Relaxed surfaces of ZnMg4Se5 (I-4)

Miller indices refer to the conventional cell with roughly a = 9.3 Å, c = 5.9 Å. A slab's termination, or an adsorbate's site, needn't be the most stable one. Unless it was free, the lattice is the bulk crystal's, which may come from another functional.

A (132) slab (20 Mg, 25 Se and 5 Zn atoms), relaxed in r2SCAN+rVV10 with the first 10 atoms held:
50
Lattice="7.1892 0 0 -2.3864 16.9486 0 0 0 22.763" pbc="T T F"
Se 4.824 4.19 11.312
Se 2.394 0.843 11.375
Mg 2.383 3.401 11.359
Mg 4.8 6.751 11.38
Mg 0.026 10.172 11.367
Se 2.417 11.093 11.378
Zn 2.401 13.555 11.375
Se 4.721 14.38 11.358
Mg 4.783 16.946 11.394
Se 0.03 7.607 11.451
Se 2.509 0.748 7.046
Se 4.946 4.142 7.13
Se 0.113 7.655 7.108
Se 2.376 10.919 7.077
Se 4.837 14.346 7.07
Mg 2.703 3.155 7.616
Mg 5.113 6.58 7.619
Mg 2.631 13.341 7.629
Mg -2.119 16.77 7.587
Zn 0.333 9.927 7.734
Mg 3.59 0.018 9.229
Zn 5.954 3.417 9.221
Mg 3.555 10.184 9.211
Mg -1.235 13.56 9.214
Se 5.985 0.94 9.313
Se 1.115 4.218 9.274
Mg 1.167 6.786 9.261
Se 3.584 7.626 9.316
Se -1.193 10.988 9.261
Se 1.188 14.402 9.399
Se 1.179 4.333 13.427
Se 3.505 7.611 13.438
Se 1.21 14.389 13.361
Se 5.994 0.836 13.507
Mg 5.976 3.405 13.523
Zn 1.155 6.809 13.532
Mg 3.573 10.185 13.531
Se -1.195 11.016 13.459
Mg -1.222 13.582 13.494
Mg 1.177 16.946 13.529
Zn -2.054 16.709 15.018
Mg 5.065 6.556 15.128
Mg 0.34 9.939 15.145
Mg 2.708 13.387 15.121
Mg 2.62 3.193 15.155
Se 0.135 7.503 15.624
Se 4.911 14.44 15.65
Se 2.379 0.754 15.657
Se 4.853 4.148 15.68
Se 2.524 10.976 15.709

A (210) slab (20 Mg, 25 Se and 5 Zn atoms), relaxed in r2SCAN+rVV10:
50
Lattice="5.8761 0 0 0 20.749 0 0 0 22.7376" pbc="T T F"
Se 4.427 0.005 7.055
Se 4.523 4.187 7.1
Se 4.366 8.373 7.071
Se 4.385 12.352 7.103
Se 4.442 16.576 7.065
Mg 3.229 2.114 7.602
Mg 3.198 6.236 7.612
Mg 3.198 14.489 7.599
Mg 3.208 18.664 7.614
Zn 3.272 10.362 7.73
Mg 5.761 0.011 9.22
Zn 5.737 4.154 9.205
Mg 5.774 8.297 9.194
Mg 5.777 12.412 9.236
Mg 5.75 16.615 9.248
Se 1.319 2.148 9.263
Se 1.318 6.16 9.288
Se 1.433 10.355 9.277
Se 1.351 14.518 9.308
Se 1.397 18.684 9.371
Mg 2.823 2.082 11.337
Se 4.388 4.136 11.3
Mg 2.861 6.21 11.34
Se 4.359 8.3 11.369
Mg 2.861 10.389 11.397
Se 4.388 12.464 11.438
Mg 2.823 14.518 11.4
Se 4.272 16.652 11.386
Zn 2.845 18.674 11.369
Se 4.272 20.696 11.352
Se 1.351 2.082 13.429
Se 1.318 10.44 13.449
Se 1.397 18.665 13.367
Mg 5.777 4.187 13.502
Se 1.433 6.244 13.461
Mg 5.774 8.302 13.544
Zn 5.737 12.445 13.532
Se 1.319 14.452 13.475
Mg 5.761 16.589 13.518
Mg 5.75 20.733 13.49
Zn 3.272 6.237 15.007
Mg 3.198 2.11 15.139
Mg 3.198 10.363 15.125
Mg 3.229 14.485 15.135
Mg 3.208 18.684 15.124
Se 4.385 4.247 15.635
Se 4.523 12.413 15.637
Se 4.442 0.023 15.673
Se 4.366 8.227 15.666
Se 4.427 16.594 15.682

A (310) slab (32 Mg, 40 Se and 8 Zn atoms), relaxed in r2SCAN+rVV10 with the first 30 atoms held:
80
Lattice="11.7521 0 0 2.938 14.6718 0 0 0 26.0574" pbc="T T F"
Se 4.463 0.272 10.918
Se 10.339 0.272 10.918
Mg 5.868 12.911 11.244
Mg 11.744 12.911 11.244
Se 7.289 10.801 11.583
Se 13.165 10.801 11.583
Zn 5.876 8.803 11.855
Zn 11.752 8.803 11.855
Se 1.413 6.806 12.127
Se 7.289 6.806 12.127
Mg 5.868 4.695 12.466
Mg 11.744 4.695 12.466
Se 1.525 2.662 12.792
Se 7.401 2.662 12.792
Mg 5.884 0.611 13.029
Mg 11.76 0.611 13.029
Se 4.407 13.205 13.322
Se 10.283 13.205 13.322
Mg 2.946 11.126 13.616
Mg 8.822 11.126 13.616
Se 4.463 9.075 13.853
Se 10.339 9.075 13.853
Mg 2.93 7.042 14.178
Mg 8.806 7.042 14.178
Se 4.351 4.932 14.518
Se 10.227 4.932 14.518
Zn 2.938 2.934 14.79
Zn 8.814 2.934 14.79
Se 4.351 0.937 15.062
Se 10.227 0.937 15.062
Se 8.109 10.306 7.196
Se 13.019 10.254 7.274
Mg 10.62 10.922 7.393
Se 1.711 6.057 7.922
Se 7.535 6.184 7.872
Mg 6.574 8.479 8.076
Mg 12.18 8.126 8.226
Se 1.553 1.941 8.514
Se 7.438 2.038 8.476
Mg 6.242 4.236 8.703
Mg 12.146 4.125 8.751
Se 4.473 12.649 9.114
Se 10.282 12.769 9.168
Zn 6.244 0.228 9.343
Zn 0.464 0.036 9.399
Mg 2.822 10.73 9.364
Mg 8.725 10.748 9.59
Se 4.546 8.676 9.723
Se 10.31 8.62 9.891
Mg 8.816 6.519 10.038
Mg 3.039 6.569 10.04
Se 4.4 4.414 10.408
Se 10.264 4.425 10.395
Mg 2.919 2.32 10.621
Mg 8.823 2.32 10.62
Mg 5.843 13.499 15.463
Mg 11.744 13.509 15.464
Se 7.396 11.448 15.703
Se 13.292 11.455 15.703
Mg 11.885 9.335 16.002
Mg 5.902 9.372 16.019
Se 7.362 7.252 16.269
Se 1.576 7.209 16.405
Mg 5.766 5.084 16.498
Mg 0.386 1.098 16.735
Mg 11.695 5.108 16.709
Mg 6.136 1.053 16.811
Se 7.466 3.179 16.838
Se 1.659 3.216 16.87
Zn 3.4 11.612 17.225
Zn 9.276 11.701 17.173
Se 4.458 13.704 17.582
Se 10.354 13.763 17.594
Mg 9.31 7.792 17.834
Mg 3.631 7.4 18.006
Se 4.537 9.74 18.123
Se 10.507 9.91 18.081
Mg 7.736 5.098 18.566
Se 10.154 5.669 18.793
Se 5.176 5.559 18.885

A (112) slab (16 Mg, 20 Se and 4 Zn atoms), relaxed in r2SCAN+rVV10 with the first 16 atoms held:
40
Lattice="7.1892 0 0 0 13.1228 0 0 0 24.6339" pbc="T T F"
Mg 6.001 1.29 10.438
Se 2.417 11.215 10.373
Se 3.52 7.211 10.989
Mg 0.026 10.509 10.965
Se 4.795 3.281 11.499
Zn 1.201 6.561 11.499
Mg 2.382 2.614 12.019
Se 6.025 12.473 12.111
Se 0.03 8.47 12.523
Mg 3.583 11.832 12.574
Se 1.216 4.653 13.054
Mg 4.8 7.852 13.119
Mg 6.015 3.947 13.646
Se 2.319 0.65 13.671
Zn 0 0 14.18
Se 3.595 9.842 14.18
Se 2.719 9.26 6.932
Se 4.001 5.253 7.656
Mg 0.781 8.358 8.141
Se 4.695 0.452 8.316
Mg 4.017 11.064 8.262
Mg 4.069 7.759 8.429
Mg 1.929 4.369 8.638
Se 5.97 9.578 8.906
Se 0.202 6.079 9.313
Zn 2.677 0.333 9.483
Se 1.185 2.159 9.767
Mg 4.982 5.282 9.966
Se 4.69 5.865 14.728
Mg 1.13 9.34 14.749
Se 6.479 2.062 15.365
Mg 2.252 5.126 15.448
Zn 6.507 6.624 15.841
Mg 4.714 11.344 15.945
Se 0.041 11.382 15.873
Mg 1.686 1.102 16.253
Se 1.311 7.35 16.493
Mg 4.527 1.794 16.898
Se 2.598 3.34 17.131
Se 3.442 12.768 17.503
